Relaxed structures: BaAg2Br8

A uniaxial stress strained BaAg2Br8 along [110]. Positive strain is tensile. Indices refer to the conventional cell of the ordered crystal (I422). The atoms and the rest of the lattice relaxed, so that the only stress is the imposed one.

BaAg2Br8 (I422), relaxed in SOGGA (VASP):
{"group": "I422", "cell": {"a": 7.595, "c": 11.678}, "sites": [["Ag", "4d", 0, 0.5, 0.25], ["Ba", "2a", 0, 0, 0], ["Br", "16k", 0.1662, 0.3077, 0.6127]]}

BaAg2Br8 (I422), relaxed in r2SCAN50+SOC (our DFT code) (doubtful: it relaxed to a cell whose proportions differ from the given one's by over 8%):
{"group": "I422", "cell": {"a": 7.511, "c": 13.219}, "sites": [["Ag", "4d", 0, 0.5, 0.25], ["Ba", "2a", 0, 0, 0], ["Br", "16k", 0.1545, 0.3268, 0.6223]]}

BaAg2Br8 (I422), -1% uniaxial strain along [110], relaxed in PBEsol (our DFT code):
{"group": "F222", "cell": {"a": 10.664, "b": 10.794, "c": 11.853}, "sites": [["Ag", "4c", 0.25, 0.25, 0.25], ["Ag", "4d", 0.25, 0.25, 0.75], ["Ba", "4a", 0, 0, 0], ["Br", "16k", 0.0713, 0.2375, 0.3869], ["Br", "16k", 0.2359, 0.0724, 0.6133]]}

BaAg2Br8 (I422), -1% uniaxial strain along [110], relaxed in r2SCAN (our DFT code) (doubtful: it relaxed to a cell whose proportions differ from the given one's by over 8%):
{"group": "F222", "cell": {"a": 10.495, "b": 10.615, "c": 13.299}, "sites": [["Ag", "4c", 0.25, 0.25, 0.25], ["Ag", "4d", 0.25, 0.25, 0.75], ["Ba", "4a", 0, 0, 0], ["Br", "16k", 0.0799, 0.2381, 0.379], ["Br", "16k", 0.237, 0.0809, 0.6215]]}

BaAg2Br8 (I422), -1% uniaxial strain along [110], relaxed in r2SCAN50+SOC (our DFT code) (doubtful: it relaxed to a cell whose proportions differ from the given one's by over 8%):
{"group": "F222", "cell": {"a": 10.517, "b": 10.64, "c": 13.266}, "sites": [["Ag", "4c", 0.25, 0.25, 0.25], ["Ag", "4d", 0.25, 0.25, 0.75], ["Ba", "4a", 0, 0, 0], ["Br", "16k", 0.085, 0.2409, 0.3774], ["Br", "16k", 0.2398, 0.0863, 0.6229]]}

BaAg2Br8 (I422), +1% uniaxial strain along [110], relaxed in PBEsol (our DFT code):
{"group": "F222", "cell": {"a": 10.748, "b": 10.88, "c": 11.768}, "sites": [["Ag", "4c", 0.25, 0.25, 0.25], ["Ag", "4d", 0.25, 0.25, 0.75], ["Ba", "4a", 0, 0, 0], ["Br", "16k", 0.0714, 0.2384, 0.3874], ["Br", "16k", 0.2368, 0.0727, 0.6128]]}

BaAg2Br8 (I422), +1% uniaxial strain along [110], relaxed in r2SCAN (our DFT code) (doubtful: it relaxed to a cell whose proportions differ from the given one's by over 8%):
{"group": "F222", "cell": {"a": 10.587, "b": 10.707, "c": 13.179}, "sites": [["Ag", "4c", 0.25, 0.25, 0.25], ["Ag", "4d", 0.25, 0.25, 0.75], ["Ba", "4a", 0, 0, 0], ["Br", "16k", 0.0806, 0.2388, 0.3799], ["Br", "16k", 0.2376, 0.0817, 0.6205]]}

BaAg2Br8 (I422), +1% uniaxial strain along [110], relaxed in r2SCAN50+SOC (our DFT code) (doubtful: it relaxed to a cell whose proportions differ from the given one's by over 8%):
{"group": "F222", "cell": {"a": 10.608, "b": 10.729, "c": 13.174}, "sites": [["Ag", "4c", 0.25, 0.25, 0.25], ["Ag", "4d", 0.25, 0.25, 0.75], ["Ba", "4a", 0, 0, 0], ["Br", "16k", 0.0859, 0.2416, 0.3782], ["Br", "16k", 0.2405, 0.0873, 0.6221]]}

BaAg2Br8 (I422), +2% uniaxial strain along [110], relaxed in PBEsol (our DFT code):
{"group": "F222", "cell": {"a": 10.727, "b": 10.987, "c": 11.729}, "sites": [["Ag", "4c", 0.25, 0.25, 0.25], ["Ag", "4d", 0.25, 0.25, 0.75], ["Ba", "4a", 0, 0, 0], ["Br", "16k", 0.071, 0.2396, 0.3877], ["Br", "16k", 0.2365, 0.0734, 0.6127]]}

BaAg2Br8 (I422), +2% uniaxial strain along [110], relaxed in SOGGA (VASP):
{"group": "F222", "cell": {"a": 10.694, "b": 10.956, "c": 11.611}, "sites": [["Ag", "4c", 0.25, 0.25, 0.25], ["Ag", "4d", 0.25, 0.25, 0.75], ["Ba", "4a", 0, 0, 0], ["Br", "16k", 0.0698, 0.2395, 0.3878], ["Br", "16k", 0.2363, 0.0725, 0.6124]]}

BaAg2Br8 (I422), +2% uniaxial strain along [110], relaxed in r2SCAN (our DFT code) (doubtful: it relaxed to a cell whose proportions differ from the given one's by over 8%):
{"group": "F222", "cell": {"a": 10.573, "b": 10.813, "c": 13.125}, "sites": [["Ag", "4c", 0.25, 0.25, 0.25], ["Ag", "4d", 0.25, 0.25, 0.75], ["Ba", "4a", 0, 0, 0], ["Br", "16k", 0.0803, 0.2398, 0.3804], ["Br", "16k", 0.2374, 0.0827, 0.6203]]}

BaAg2Br8 (I422), +2% uniaxial strain along [110], relaxed in r2SCAN50+SOC (our DFT code) (doubtful: it relaxed to a cell whose proportions differ from the given one's by over 8%):
{"group": "F222", "cell": {"a": 10.589, "b": 10.836, "c": 13.136}, "sites": [["Ag", "4c", 0.25, 0.25, 0.25], ["Ag", "4d", 0.25, 0.25, 0.75], ["Ba", "4a", 0, 0, 0], ["Br", "16k", 0.0858, 0.2426, 0.3785], ["Br", "16k", 0.2403, 0.0885, 0.6219]]}

BaAg2Br8 (I422), +2% uniaxial strain along [110], other dimensions held, relaxed in PBEsol (our DFT code):
{"group": "F222", "cell": {"a": 10.772, "b": 10.987, "c": 11.809}, "sites": [["Ag", "4c", 0.25, 0.25, 0.25], ["Ag", "4d", 0.25, 0.25, 0.75], ["Ba", "4a", 0, 0, 0], ["Br", "16k", 0.0723, 0.24, 0.3874], ["Br", "16k", 0.2374, 0.0745, 0.6129]]}

BaAg2Br8 (I422), +2% uniaxial strain along [110], other dimensions held, relaxed in r2SCAN (our DFT code) (doubtful: it relaxed to a cell whose proportions differ from the given one's by over 8%):
{"group": "F222", "cell": {"a": 10.601, "b": 10.813, "c": 13.236}, "sites": [["Ag", "4c", 0.25, 0.25, 0.25], ["Ag", "4d", 0.25, 0.25, 0.75], ["Ba", "4a", 0, 0, 0], ["Br", "16k", 0.0811, 0.2402, 0.3797], ["Br", "16k", 0.2382, 0.0835, 0.6209]]}

BaAg2Br8 (I422), +2% uniaxial strain along [110], other dimensions held, relaxed in r2SCAN50+SOC (our DFT code) (doubtful: it relaxed to a cell whose proportions differ from the given one's by over 8%):
{"group": "F222", "cell": {"a": 10.623, "b": 10.836, "c": 13.219}, "sites": [["Ag", "4c", 0.25, 0.25, 0.25], ["Ag", "4d", 0.25, 0.25, 0.75], ["Ba", "4a", 0, 0, 0], ["Br", "16k", 0.0864, 0.2429, 0.378], ["Br", "16k", 0.241, 0.0887, 0.6224]]}
